Relaxed crystal structures

Na3LaI6 (C2), relaxed in r2SCAN+rVV10:
{"group": "C2", "cell": {"a": 7.849, "b": 13.608, "c": 7.756, "beta": 109.93}, "sites": [["Na", "2a", 0, 0, 0], ["Na", "2a", 0, 0.3348, 0], ["Na", "2b", 0, 0.8348, 0.5], ["La", "2a", 0, 0.6662, 0], ["I", "4c", 0.2477, 0.8323, 0.2516], ["I", "4c", 0.2483, 0.6686, 0.7514], ["I", "4c", 0.2503, 0.5015, 0.2497]]}

NaLaTi2O6 (R32), relaxed in r2SCAN+rVV10:
{"group": "R32", "cell": {"a": 5.454, "c": 13.304}, "sites": [["Na", "3a", 0, 0, 0], ["La", "3b", 0, 0, 0.5], ["Ti", "6c", 0, 0, 0.2507], ["O", "9d", 0.5544, 0, 0], ["O", "9e", 0.4451, 0, 0.5]]}

NaLaHf2O6 (R3), relaxed in r2SCAN+rVV10:
{"group": "R3", "cell": {"a": 5.709, "c": 14.008}, "sites": [["Na", "3a", 0, 0, 0.022], ["La", "3a", 0, 0, 0.5192], ["Hf", "3a", 0, 0, 0.2629], ["Hf", "3a", 0, 0, 0.7608], ["O", "9b", 0.5807, 0.0069, 0.0062], ["O", "9b", 0.4155, 0.0044, 0.5074]]}

NaLaHf2O6 (Imm2), relaxed in r2SCAN+rVV10:
{"group": "Imm2", "cell": {"a": 5.748, "b": 8.018, "c": 5.709}, "sites": [["Na", "2a", 0, 0, 0], ["La", "2b", 0, 0.5, 0.0303], ["Hf", "4d", 0, 0.2481, 0.5147], ["O", "2a", 0, 0, 0.4215], ["O", "2b", 0, 0.5, 0.618], ["O", "8e", 0.2438, 0.3036, 0.2577]]}

NaLa2TaO6 (R3), relaxed in r2SCAN+rVV10:
{"group": "R3", "cell": {"a": 5.833, "c": 13.967}, "sites": [["La", "3a", 0, 0, 0.027], ["La", "3a", 0, 0, 0.5297], ["Na", "3a", 0, 0, 0.2668], ["Ta", "3a", 0, 0, 0.7639], ["O", "9b", 0.6281, 0.0462, 0.007], ["O", "9b", 0.3957, 0.9815, 0.5018]]}

NaLaO2 (I41/amd), relaxed in r2SCAN+rVV10:
{"group": "I4_1/amd", "origin": 1, "cell": {"a": 4.8, "c": 11.269}, "sites": [["La", "4a", 0, 0, 0], ["Na", "4b", 0, 0, 0.5], ["O", "8e", 0, 0, 0.2182]]}

NaLaYb2O4 (I4/mmm), relaxed in r2SCAN+rVV10:
{"group": "I4/mmm", "cell": {"a": 4.835, "c": 9.78}, "sites": [["La", "2a", 0, 0, 0], ["Na", "2b", 0, 0, 0.5], ["Yb", "4d", 0, 0.5, 0.25], ["O", "4c", 0, 0.5, 0], ["O", "4e", 0, 0, 0.2501]]}

NaLaLu2O5 (Cm), relaxed in r2SCAN+rVV10:
{"group": "Im", "cell": {"a": 8.355, "b": 4.562, "c": 7.053, "beta": 88.42}, "sites": [["Lu", "2a", 0.395, 0, 0.215], ["Lu", "2a", 0.6058, 0, 0.7655], ["La", "2a", 0.801, 0, 0.3323], ["Na", "2a", 0.1451, 0, 0.6028], ["O", "2a", 0.5299, 0, 0.4697], ["O", "2a", 0.3539, 0, 0.877], ["O", "2a", 0.129, 0, 0.2839], ["O", "2a", 0.6345, 0, 0.0791], ["O", "2a", 0.8598, 0, 0.6747]]}

NaLu3O5 (Cm), relaxed in r2SCAN+rVV10:
{"group": "Im", "cell": {"a": 7.789, "b": 4.445, "c": 7.111, "beta": 90.74}, "sites": [["Lu", "2a", 0.395, 0, 0.215], ["Lu", "2a", 0.5921, 0, 0.7789], ["Lu", "2a", 0.7864, 0, 0.3707], ["Na", "2a", 0.1852, 0, 0.6001], ["O", "2a", 0.5271, 0, 0.4786], ["O", "2a", 0.3318, 0, 0.8866], ["O", "2a", 0.1034, 0, 0.2981], ["O", "2a", 0.6522, 0, 0.1018], ["O", "2a", 0.8579, 0, 0.6749]]}

NaPbLaF6 (P3), relaxed in r2SCAN+rVV10:
{"group": "P3", "cell": {"a": 6.183, "c": 3.863}, "sites": [["Na", "1a", 0, 0, 0.05], ["La", "1b", "1/3", "2/3", 0.3469], ["Pb", "1c", "2/3", "1/3", 0.8285], ["F", "3d", 0.3681, 0.2958, 0.3326], ["F", "3d", 0.6076, 0.7076, 0.8454]]}

NaLaHgF6 (P3), relaxed in r2SCAN+rVV10:
{"group": "P3", "cell": {"a": 6.028, "c": 3.787}, "sites": [["Na", "1a", 0, 0, 0.07], ["La", "1b", "1/3", "2/3", 0.3808], ["Hg", "1c", "2/3", "1/3", 0.8651], ["F", "3d", 0.3738, 0.2895, 0.3686], ["F", "3d", 0.6089, 0.6927, 0.8779]]}

NaLa2TaO6 (R3), relaxed in r2SCANh:
{"group": "R3", "cell": {"a": 5.841, "c": 14.202}, "sites": [["La", "3a", 0, 0, 0.027], ["La", "3a", 0, 0, 0.5295], ["Na", "3a", 0, 0, 0.2631], ["Ta", "3a", 0, 0, 0.7589], ["O", "9b", 0.6331, 0.0505, 0.0018], ["O", "9b", 0.3946, 0.9818, 0.4943]]}
